Relaxed structures from a DFT study of an O vacancy near the interface of monoclinic HfO2(001) on amorphous SiO2

They can include metastable forms and reference structures, such as a clean host or a free molecule. Learned potentials proposed many of the starting structures, and made any amorphous part.

A periodic cell (Hf50O177Si39, charge -2), relaxed in r2SCAN:
266
Lattice="11.4649 0 0 0.1224 11.5557 0 0 0 26.6217" pbc="T T T"
O 10.487 1.825 0.111
O 0.506 4.072 0.062
O 2.895 8.635 0.117
O 7.928 8.812 0.102
O 3.445 11.31 0.089
O 1.192 6.716 0.212
O 6.17 4.148 0.306
O 2.774 2.286 0.516
O 9.599 5.295 0.488
O 0.589 9.29 0.526
O 7.451 0.234 0.633
Hf 5.677 11.387 0.693
O 5.468 6.988 0.758
Hf 3.557 6.761 0.947
Hf 9.992 8.995 0.975
Hf 0.776 2.216 1.227
Hf 7.77 4.469 1.258
Hf 9.128 0.762 1.413
Hf 4.738 3.176 1.392
Hf 0.13 5.57 1.583
Hf 2.415 10.086 1.57
O 3.616 4.881 1.74
Hf 6.828 7.969 1.685
O 1.193 0.297 1.775
O 8.317 2.663 1.812
O 5.855 9.706 1.882
O 10.629 7.333 1.992
O 5.481 1.426 2.364
O 10.14 10.666 2.408
O 0.919 3.756 2.541
O 7.752 6.147 2.469
O 3.3 8.33 2.581
O 10.818 1.727 2.74
O 8.62 8.652 2.717
O 6.3 3.997 2.829
O 1.674 6.252 2.82
O 3.873 10.952 2.775
O 3.56 2.842 3.229
O 10.322 5.095 3.211
O 8.155 0.541 3.292
O 1.262 9.724 3.284
O 5.903 7.567 3.503
Hf 7.16 2.279 3.701
Hf 2.632 4.607 3.702
Hf 9.503 6.957 3.719
Hf 0.342 11.547 3.669
Hf 4.852 9.336 3.76
Hf 3.991 1.041 4.037
Hf 1.794 7.914 4.146
Hf 8.682 10.282 4.113
Hf 10.875 3.339 4.16
Hf 6.333 5.67 4.186
O 1.953 0.774 4.397
O 6.667 10.023 4.449
O 8.872 3.023 4.5
O 4.335 5.379 4.466
O 11.244 7.538 4.559
O 5.887 1.298 5.04
O 1.332 3.625 5.086
O 8.242 5.916 5.113
O 10.568 10.538 5.053
O 3.675 8.236 5.169
O 11.166 1.459 5.333
O 4.39 10.715 5.346
O 6.623 3.765 5.386
O 2.09 6.071 5.413
O 8.969 8.375 5.362
O 3.616 2.028 5.897
O 10.52 4.375 5.946
O 1.388 8.956 5.927
O 8.295 11.274 5.931
O 5.976 6.563 6.055
Hf 1.611 1.719 6.288
Hf 6.293 10.946 6.314
Hf 8.5 4.027 6.364
Hf 3.949 6.34 6.396
Hf 10.87 8.606 6.352
Hf 9.911 0.407 6.739
Hf 5.341 2.728 6.731
Hf 0.8 5.048 6.793
Hf 7.724 7.322 6.803
Hf 3.138 9.636 6.766
O 2.175 11.432 7.037
O 8.973 2.216 7.127
O 4.388 4.511 7.125
O 6.726 9.099 7.073
O 11.373 6.856 7.239
O 6.234 1.026 7.673
O 1.677 3.33 7.681
O 10.909 10.254 7.652
O 8.606 5.622 7.758
O 4.039 7.935 7.775
O 0.127 1.264 7.931
O 4.809 10.514 7.934
O 7.03 3.6 7.994
O 9.383 8.163 8.008
O 2.482 5.894 8.052
O 8.85 0.072 8.524
O 4.305 2.421 8.534
O 2.053 9.289 8.526
O 11.179 4.692 8.583
O 6.706 7.019 8.674
Hf 5.711 8.801 8.947
Hf 1.152 11.122 8.899
Hf 7.894 1.858 8.961
Hf 3.369 4.198 8.995
Hf 10.272 6.502 9.082
Hf 4.739 0.6 9.34
Hf 0.174 2.874 9.344
Hf 7.148 5.17 9.448
Hf 9.457 9.81 9.358
Hf 2.538 7.546 9.497
O 2.746 0.269 9.685
O 7.448 9.526 9.678
O 9.65 2.438 9.808
O 5.129 4.907 9.845
O 0.598 7.004 9.963
O 11.362 10.108 10.204
O 6.588 0.839 10.315
O 2.026 3.199 10.257
O 9.006 5.388 10.376
O 4.498 7.73 10.402
O 0.512 1.006 10.533
O 5.173 10.214 10.5
O 7.347 3.289 10.561
O 2.907 5.606 10.673
O 9.786 7.923 10.68
O 4.317 1.7 11.077
O 2.166 8.786 11.14
O 9.078 10.899 11.086
O 11.241 3.884 11.172
O 6.764 6.114 11.482
Hf 2.366 1.26 11.591
Hf 9.194 3.563 11.573
Hf 4.791 5.95 11.619
Hf 7.143 10.426 11.579
Hf 0.17 8.228 11.744
Hf 10.849 11.501 11.83
Hf 1.47 4.633 11.933
Hf 3.938 9.466 11.954
Hf 6.053 2.11 12.05
O 7.67 8.731 12.322
O 3.128 11.158 12.311
Hf 8.473 6.981 12.395
O 9.762 1.684 12.634
O 5.048 3.941 12.583
O 1.519 6.817 12.612
O 11.064 9.805 12.731
O 7.445 0.549 12.769
O 2.565 3.049 12.781
O 9.357 4.91 13.035
O 4.029 7.622 13.013
O 0.808 0.68 13.103
O 7.697 2.982 13.075
O 10.527 7.018 13.146
O 5.565 10.277 13.058
O 3.294 5.356 13.45
Si 8.411 1.607 13.574
Si 3.793 3.746 13.639
O 0.458 4.711 13.586
O 5.193 1.279 13.666
Si 2.716 6.904 13.696
Si 10.591 5.519 13.913
O 1.725 9.891 14.248
O 8.085 6.836 14.335
Si 5.559 11.354 14.323
Si 1.02 11.38 14.487
O 8.525 1.435 15.143
O 3.969 3.32 15.125
O 2.249 7.51 15.1
O 11.014 11.2 15.147
O 6.906 11.116 15.161
O 4.354 10.902 15.285
O 1.903 0.536 15.549
O 10.397 5.295 15.491
O 9.118 8.936 15.464
Si 1.567 8.937 15.586
Si 8.302 7.587 15.751
Si 8.09 0.066 16.039
O 11.506 8.879 15.988
Si 10.172 10.057 16.097
Si 2.801 4.046 16.252
Si 3.149 11.172 16.306
O 6.831 7.817 16.375
O 3.835 5.419 16.478
O 2.495 9.719 16.688
Si 10.307 5.768 17.034
O 9.05 6.774 16.975
O 7.368 0.58 17.475
O 0.25 6.449 17.455
O 3.53 0.426 17.599
O 3.272 3.122 17.582
O 4.575 7.771 17.584
Si 6.108 8.271 17.729
Si 4.034 6.246 17.812
O 10.326 10.113 17.758
O 6.322 9.843 17.884
O 10.06 4.627 18.205
Si 3.018 1.773 18.361
O 2.66 6.347 18.642
Si 7.012 11.097 18.629
O 1.451 1.509 18.702
O 5.115 5.522 18.807
Si 1.094 6.482 18.829
O 6.678 7.599 19.115
Si 9.957 10.637 19.218
O 10.576 0.494 19.49
O 0.82 7.885 19.535
O 8.354 10.716 19.473
O 3.871 1.875 19.74
Si 10.718 4.387 19.691
O 5.857 11.543 19.666
O 0.575 5.302 19.802
Si 6.094 6.276 19.828
Si 0.348 1.446 19.868
O 11.134 2.887 20.048
O 7.301 5.306 20.255
O 10.553 9.641 20.36
O 1.751 10.11 20.488
Si 4.757 0.85 20.596
Si 0.55 9.011 20.598
O 9.735 4.814 20.91
O 5.275 6.637 21.211
O 1.119 0.977 21.25
O 5.82 1.648 21.522
Si 8.266 4.974 21.497
O 3.78 11.544 21.48
Si 2.179 11.237 21.577
O 5.141 4.092 21.989
O 0.583 8.44 22.125
O 7.702 3.584 22.175
Si 6.216 2.943 22.365
Si 4.959 5.639 22.433
O 8.25 6.215 22.578
O 3.503 5.79 23.075
O 1.755 10.606 23.051
Si 0.792 9.331 23.446
O 5.959 5.885 23.694
O 6.061 2.432 23.911
Si 7.367 6.615 23.889
O 10.825 9.809 24.014
O 7.093 8.17 24.225
O 10.11 0.693 24.344
O 11.226 2.977 24.423
O 1.726 4.641 24.402
O 8.294 10.385 24.505
O 3.521 1.431 24.595
Si 3.236 5.165 24.551
O 1.38 8.392 24.624
O 10.724 5.5 24.747
Si 9.816 10.751 24.819
Si 4.811 2.417 24.905
O 4.17 3.89 24.944
Si 0.329 4.348 25.07
Si 11.083 1.602 25.21
O 8.138 6.015 25.194
Si 7.268 9.394 25.287
O 1.119 1.057 25.673
O 3.47 6.228 25.692
Si 9.656 6.205 25.733
O 5.943 10.191 25.714
Si 2.754 1.082 25.98
O 10.122 7.708 25.995
Si 1.398 8.204 26.214
O 5.215 1.815 26.379
O 9.969 10.757 26.442

A periodic cell (Hf50O177Si39, charge +1, net moment 1 μB), relaxed in r2SCAN:
266
Lattice="11.4649 0 0 0.1224 11.5557 0 0 0 26.6217" pbc="T T T"
O 10.436 1.849 0.113
O 0.475 4.088 0.058
O 2.87 8.643 0.113
O 7.898 8.833 0.097
O 3.398 11.317 0.089
O 1.156 6.732 0.193
O 6.13 4.152 0.318
O 2.733 2.3 0.526
O 9.567 5.317 0.487
O 0.564 9.305 0.524
O 7.414 0.239 0.646
O 5.449 6.989 0.745
Hf 5.638 11.395 0.691
Hf 3.539 6.773 0.925
Hf 9.964 9.015 0.965
Hf 0.734 2.232 1.225
Hf 7.736 4.481 1.259
Hf 9.089 0.78 1.412
Hf 4.698 3.189 1.405
Hf 0.096 5.588 1.572
Hf 2.377 10.098 1.562
O 3.578 4.901 1.749
Hf 6.8 7.981 1.674
O 1.152 0.31 1.781
O 8.276 2.677 1.83
O 5.81 9.706 1.875
O 10.595 7.351 1.993
O 5.447 1.443 2.385
O 10.101 10.683 2.406
O 0.879 3.773 2.543
O 7.719 6.158 2.476
O 3.261 8.339 2.575
O 10.779 1.744 2.748
O 8.584 8.666 2.717
O 6.264 4.013 2.844
O 1.625 6.266 2.827
O 3.837 10.968 2.768
O 3.516 2.854 3.241
O 10.278 5.104 3.208
O 8.123 0.556 3.306
O 1.224 9.734 3.287
O 5.868 7.575 3.502
Hf 0.181 -0.001 3.66
Hf 7.117 2.285 3.701
Hf 2.588 4.619 3.691
Hf 9.463 6.964 3.704
Hf 4.809 9.34 3.741
Hf 3.948 1.049 4.03
Hf 10.829 3.354 4.149
Hf 1.75 7.925 4.128
Hf 8.642 10.292 4.101
Hf 6.293 5.682 4.178
O 1.91 0.788 4.408
O 6.624 10.048 4.439
O 8.828 3.033 4.521
O 4.294 5.388 4.476
O 11.2 7.544 4.567
O 5.841 1.304 5.056
O 1.282 3.632 5.097
O 8.199 5.923 5.127
O 10.524 10.544 5.058
O 3.626 8.24 5.162
O 11.119 1.469 5.343
O 4.335 10.72 5.333
O 6.578 3.771 5.418
O 2.041 6.072 5.425
O 8.921 8.381 5.367
O 3.574 2.035 5.918
O 1.34 8.966 5.929
O 8.253 11.28 5.95
O 10.473 4.39 5.955
O 5.934 6.564 6.066
Hf 1.567 1.738 6.278
Hf 10.828 8.616 6.332
Hf 6.245 10.968 6.284
Hf 8.462 4.036 6.362
Hf 3.91 6.341 6.375
Hf 9.869 0.426 6.717
Hf 5.29 2.742 6.732
Hf 3.088 9.649 6.731
Hf 0.753 5.051 6.777
Hf 7.685 7.327 6.779
O 6.656 9.089 7.038
O 2.112 11.44 7.042
O 4.329 4.519 7.149
O 8.934 2.234 7.158
O 11.325 6.861 7.253
O 6.188 1.044 7.687
O 1.63 3.349 7.706
O 10.86 10.274 7.66
O 8.566 5.631 7.788
O 3.979 7.946 7.761
O 0.073 1.288 7.949
O 4.757 10.54 7.902
O 9.339 8.173 8.014
O 6.994 3.611 8.053
O 2.424 5.903 8.073
O 8.829 0.109 8.547
O 2.006 9.296 8.53
O 4.253 2.437 8.567
O 11.114 4.692 8.602
O 6.667 7.024 8.694
Hf 5.654 8.803 8.874
Hf 1.099 11.128 8.874
Hf 7.86 1.87 8.967
Hf 3.292 4.195 8.993
Hf 10.219 6.494 9.053
Hf 4.696 0.605 9.3
Hf 9.408 9.833 9.31
Hf 0.093 2.878 9.351
Hf 7.114 5.185 9.45
Hf 2.468 7.539 9.439
O 7.393 9.581 9.591
O 2.697 0.293 9.676
O 5.087 4.926 9.844
O 9.572 2.481 9.884
O 0.527 7.009 9.972
O 11.315 10.074 10.217
O 6.533 0.857 10.319
O 1.93 3.203 10.294
O 8.955 5.413 10.447
O 4.424 7.728 10.374
O 5.101 10.212 10.426
O 0.452 0.989 10.535
O 7.284 3.304 10.686
O 2.842 5.576 10.716
O 9.695 7.939 10.706
O 4.278 1.68 11.121
O 2.091 8.764 11.129
O 9.022 10.867 11.095
O 11.146 3.909 11.233
O 6.733 6.129 11.52
Hf 7.053 10.421 11.47
Hf 2.317 1.254 11.552
Hf 4.767 5.986 11.551
Hf 9.121 3.595 11.66
Hf 0.135 8.248 11.704
Hf 10.799 11.46 11.8
Hf 3.859 9.444 11.852
Hf 6.016 2.113 12.038
Hf 1.372 4.643 11.952
O 7.478 8.697 12.206
Hf 8.488 7.064 12.276
O 3.012 11.122 12.294
O 5.015 3.942 12.614
O 1.474 6.812 12.635
O 9.707 1.611 12.652
O 7.328 0.475 12.76
O 2.49 3.058 12.797
O 11.025 9.806 12.787
O 5.437 10.266 12.949
O 3.989 7.631 12.991
O 0.738 0.718 13.122
O 10.53 7.002 13.055
O 7.669 2.874 13.249
O 9.184 5 13.16
Si 8.362 1.446 13.55
Si 3.732 3.755 13.588
O 3.228 5.347 13.58
O 5.129 1.27 13.724
O 0.354 4.701 13.662
Si 2.695 6.909 13.668
Si 10.511 5.579 13.934
Si 5.372 11.293 14.205
O 1.663 9.916 14.298
O 8.395 7.456 14.365
Si 1.044 11.444 14.476
O 8.567 0.903 15.071
O 3.859 3.268 15.098
O 2.262 7.515 15.109
O 6.674 10.813 15.075
O 4.229 10.82 15.231
O 11.093 11.272 15.303
O 1.912 0.599 15.554
O 10.343 5.536 15.554
Si 1.627 8.929 15.588
Si 8.376 7.993 15.828
O 8.933 9.803 15.896
Si 7.922 11.287 15.884
O 11.519 8.819 16.048
Si 2.984 3.997 16.283
Si 10.591 10.115 16.296
Si 3.118 11.191 16.309
O 6.906 7.994 16.442
O 3.812 5.38 16.537
O 2.425 9.757 16.74
O 9.355 7.37 16.974
Si 10.386 6.085 17.067
O 7.47 0.221 17.375
O 0.423 6.562 17.471
O 3.57 0.449 17.567
O 3.023 3.082 17.597
O 4.621 7.659 17.625
Si 6.133 8.189 17.845
O 10.458 10.589 17.806
Si 4.068 6.159 17.921
O 6.248 9.737 18.172
O 10.011 5.008 18.261
Si 2.971 1.701 18.414
Si 7.033 11.015 18.732
O 1.441 1.338 18.771
O 5.178 5.372 18.798
O 2.709 6.199 18.754
Si 1.183 6.631 18.909
O 6.776 7.395 19.101
Si 10.023 10.821 19.364
O 1.148 8.128 19.454
O 8.413 10.749 19.541
O 5.78 0.136 19.625
O 3.907 1.939 19.701
Si 10.71 4.597 19.715
O 10.521 0.681 19.808
O 11.324 3.112 19.793
O 0.456 5.639 19.938
Si 6.143 6.114 19.866
Si 0.38 1.602 19.971
O 7.328 5.144 20.309
O 10.659 9.65 20.257
O 1.763 10.387 20.503
Si 4.803 0.956 20.621
Si 0.705 9.161 20.58
O 9.743 4.738 20.991
O 5.272 6.563 21.17
O 1.183 1.234 21.358
O 3.692 0.143 21.52
O 5.909 1.709 21.501
Si 8.281 4.936 21.6
Si 2.202 11.441 21.667
O 5.168 4.079 22.033
O 0.71 8.561 22.08
O 7.739 3.582 22.338
Si 6.246 2.95 22.455
Si 4.944 5.627 22.454
O 8.227 6.244 22.578
O 3.476 5.78 23.053
O 1.752 10.739 23.086
Si 0.812 9.421 23.449
O 5.937 5.924 23.695
Si 7.345 6.652 23.902
O 10.807 9.851 23.948
O 6.028 2.373 23.951
O 7.065 8.204 24.214
O 10.079 0.715 24.332
O 11.182 2.997 24.418
O 1.692 4.644 24.387
Si 3.199 5.165 24.54
O 8.275 10.4 24.489
O 3.469 1.44 24.603
O 1.373 8.462 24.615
O 10.694 5.521 24.74
Si 9.797 10.768 24.8
Si 4.761 2.412 24.928
O 4.151 3.897 24.918
Si 0.295 4.364 25.066
Si 11.036 1.627 25.213
O 8.111 6.042 25.195
Si 7.244 9.425 25.284
O 1.069 1.08 25.686
O 3.44 6.234 25.672
Si 9.632 6.227 25.732
O 5.917 10.221 25.706
Si 2.703 1.093 25.993
O 10.099 7.733 25.985
Si 1.373 8.223 26.206
O 5.16 1.821 26.403
O 9.954 10.765 26.422

A periodic cell (Hf50O177Si39), relaxed in r2SCAN:
266
Lattice="11.4649 0 0 0.1224 11.5557 0 0 0 26.6217" pbc="T T T"
O 10.451 1.868 0.116
O 0.491 4.109 0.062
O 2.87 8.666 0.118
O 7.906 8.859 0.111
O 3.409 11.34 0.096
O 1.154 6.758 0.203
O 6.133 4.179 0.325
O 2.743 2.318 0.531
O 9.588 5.334 0.506
O 0.567 9.329 0.532
O 7.423 0.261 0.651
Hf 5.646 11.419 0.696
O 5.443 7.015 0.761
Hf 3.531 6.795 0.944
Hf 9.969 9.038 0.976
Hf 0.745 2.253 1.23
Hf 7.741 4.505 1.262
Hf 9.097 0.805 1.417
Hf 4.701 3.211 1.409
Hf 0.1 5.608 1.581
Hf 2.379 10.12 1.568
Hf 6.8 8.005 1.682
O 1.155 0.332 1.785
O 8.281 2.7 1.83
O 3.579 4.918 1.756
O 5.812 9.731 1.883
O 10.598 7.373 2.002
O 5.449 1.463 2.389
O 10.103 10.705 2.41
O 0.881 3.794 2.548
O 7.721 6.181 2.478
O 3.261 8.363 2.582
O 8.586 8.688 2.725
O 10.782 1.765 2.75
O 6.269 4.034 2.848
O 1.634 6.288 2.83
O 3.836 10.988 2.778
O 3.518 2.874 3.246
O 10.284 5.127 3.219
O 8.126 0.579 3.309
O 1.224 9.756 3.293
O 5.871 7.597 3.511
Hf 0.179 0.02 3.668
Hf 7.115 2.305 3.708
Hf 2.587 4.637 3.701
Hf 9.461 6.986 3.713
Hf 4.808 9.362 3.752
Hf 3.947 1.069 4.039
Hf 1.748 7.946 4.138
Hf 8.639 10.314 4.109
Hf 10.827 3.373 4.157
Hf 6.292 5.702 4.186
O 1.907 0.809 4.41
O 6.622 10.069 4.445
O 8.826 3.052 4.524
O 4.292 5.408 4.478
O 11.199 7.564 4.571
O 5.84 1.324 5.06
O 1.279 3.65 5.101
O 8.197 5.942 5.131
O 10.521 10.565 5.061
O 3.624 8.26 5.167
O 11.116 1.488 5.347
O 4.334 10.739 5.342
O 6.575 3.79 5.421
O 2.038 6.089 5.428
O 8.918 8.399 5.372
O 3.569 2.051 5.919
O 1.335 8.98 5.936
O 10.468 4.404 5.962
O 8.248 11.296 5.955
O 5.929 6.575 6.072
Hf 1.562 1.753 6.288
Hf 10.822 8.63 6.342
Hf 6.241 10.979 6.299
Hf 8.455 4.052 6.374
Hf 3.903 6.354 6.386
Hf 9.863 0.445 6.729
Hf 5.286 2.757 6.741
Hf 3.084 9.664 6.744
Hf 0.748 5.068 6.789
Hf 7.678 7.343 6.792
O 6.645 9.101 7.042
O 2.103 11.453 7.041
O 4.321 4.532 7.148
O 8.926 2.252 7.165
O 11.314 6.874 7.254
O 6.18 1.055 7.693
O 1.619 3.362 7.706
O 10.849 10.287 7.66
O 8.555 5.643 7.794
O 3.973 7.956 7.765
O 4.749 10.548 7.912
O 0.066 1.301 7.951
O 9.329 8.187 8.014
O 6.981 3.623 8.057
O 2.416 5.913 8.075
O 8.82 0.126 8.549
O 2.002 9.31 8.535
O 4.241 2.449 8.558
O 11.106 4.706 8.608
O 6.661 7.04 8.701
Hf 5.641 8.812 8.895
Hf 1.09 11.141 8.883
Hf 7.846 1.885 8.984
Hf 3.28 4.205 9.004
Hf 10.205 6.508 9.064
Hf 4.683 0.621 9.312
Hf 9.394 9.847 9.318
Hf 0.082 2.892 9.365
Hf 7.094 5.196 9.469
Hf 2.463 7.548 9.455
O 7.378 9.605 9.588
O 2.686 0.307 9.671
O 5.068 4.934 9.845
O 9.563 2.485 9.892
O 0.515 7.026 9.967
O 11.302 10.093 10.212
O 6.519 0.874 10.33
O 1.92 3.214 10.29
O 4.41 7.74 10.38
O 5.093 10.227 10.443
O 0.442 1.003 10.535
O 8.943 5.428 10.457
O 7.279 3.317 10.685
O 2.822 5.589 10.718
O 9.686 7.948 10.697
O 4.259 1.71 11.098
O 2.075 8.769 11.135
O 9.007 10.883 11.091
O 11.135 3.908 11.244
O 6.706 6.126 11.519
Hf 7.036 10.436 11.485
Hf 2.309 1.266 11.563
Hf 4.737 5.953 11.591
Hf 9.109 3.596 11.677
Hf 0.119 8.25 11.711
Hf 10.784 11.476 11.802
Hf 3.853 9.433 11.865
Hf 1.364 4.642 11.982
Hf 5.98 2.124 12.066
O 7.478 8.703 12.176
Hf 8.464 7.058 12.273
O 3.031 11.13 12.277
O 4.963 3.954 12.593
O 1.448 6.822 12.643
O 9.696 1.622 12.67
O 7.328 0.47 12.772
O 2.465 3.059 12.798
O 11 9.812 12.77
O 3.971 7.607 12.989
O 5.431 10.205 12.985
O 0.751 0.7 13.099
O 10.496 7.017 13.061
O 7.649 2.874 13.248
O 9.166 5.003 13.167
Si 8.346 1.449 13.568
Si 3.699 3.751 13.641
O 3.185 5.336 13.558
O 5.088 1.203 13.655
O 0.321 4.717 13.67
Si 2.676 6.892 13.677
Si 10.484 5.597 13.952
Si 5.323 11.259 14.223
O 8.315 7.429 14.341
O 1.67 9.877 14.256
Si 1.046 11.409 14.448
O 8.55 0.907 15.087
O 3.898 3.175 15.054
O 2.256 7.477 15.123
O 6.627 10.851 15.109
O 4.179 10.79 15.247
O 11.059 11.235 15.202
O 1.87 0.55 15.559
O 10.326 5.579 15.568
Si 1.592 8.893 15.554
Si 8.273 8 15.793
O 8.885 9.784 15.814
O 11.459 8.766 15.906
Si 7.897 11.295 15.897
Si 10.547 10.067 16.175
Si 3.068 11.157 16.34
O 6.803 8.082 16.389
O 4.453 5.162 16.487
Si 4.7 3.437 16.552
O 2.344 9.718 16.732
O 9.199 7.354 16.962
Si 10.279 6.117 17.092
O 7.516 0.151 17.416
O 3.276 3.054 17.465
O 3.499 0.358 17.629
O 0.217 6.753 17.569
O 4.572 7.601 17.609
O 10.457 10.533 17.686
Si 4.138 6.022 17.784
Si 6.056 8.188 17.822
O 9.963 4.978 18.244
O 2.596 6.002 18.207
O 6.181 9.726 18.219
Si 3.041 1.764 18.354
O 1.466 1.538 18.716
Si 1.225 6.504 18.813
Si 7.079 10.94 18.767
O 5.001 5.42 19.031
O 6.741 7.377 19.048
Si 10.101 10.658 19.269
O 8.491 10.579 19.507
O 1.445 7.871 19.628
O 5.913 0.116 19.721
O 3.939 1.881 19.699
Si 10.685 4.529 19.677
O 10.639 0.483 19.753
O 11.091 2.979 19.846
O 0.571 5.405 19.795
Si 0.386 1.556 19.912
Si 6.102 6.17 19.919
O 10.795 9.415 20.023
O 7.314 5.208 20.327
Si 0.817 9.018 20.541
O 1.818 10.293 20.476
Si 4.838 0.928 20.623
O 9.765 4.855 20.967
O 1.217 1.171 21.285
O 5.362 6.681 21.289
O 3.728 0.083 21.508
O 5.872 1.734 21.552
Si 8.295 4.977 21.586
Si 2.235 11.387 21.611
O 5.201 4.148 22.048
O 0.683 8.546 22.086
O 7.766 3.599 22.303
Si 6.26 2.993 22.45
Si 4.981 5.685 22.506
O 8.232 6.248 22.62
O 3.499 5.822 23.08
O 1.765 10.723 23.05
Si 0.811 9.428 23.433
O 5.944 5.93 23.784
Si 7.355 6.661 23.938
O 10.813 9.874 23.947
O 6.057 2.449 23.97
O 7.085 8.22 24.233
O 10.089 0.737 24.339
O 11.196 3.019 24.424
O 1.696 4.68 24.385
O 8.283 10.425 24.499
O 3.496 1.461 24.608
Si 3.205 5.193 24.554
O 1.368 8.484 24.619
O 10.698 5.541 24.753
Si 9.808 10.789 24.804
Si 4.781 2.446 24.932
O 4.14 3.919 24.946
Si 0.305 4.387 25.071
Si 11.051 1.647 25.215
O 8.119 6.062 25.241
Si 7.255 9.446 25.293
O 1.086 1.1 25.684
O 3.434 6.257 25.694
O 5.926 10.24 25.714
Si 9.646 6.248 25.753
Si 2.72 1.115 25.992
O 10.109 7.756 25.997
Si 1.372 8.248 26.209
O 5.176 1.845 26.408
O 9.963 10.786 26.426
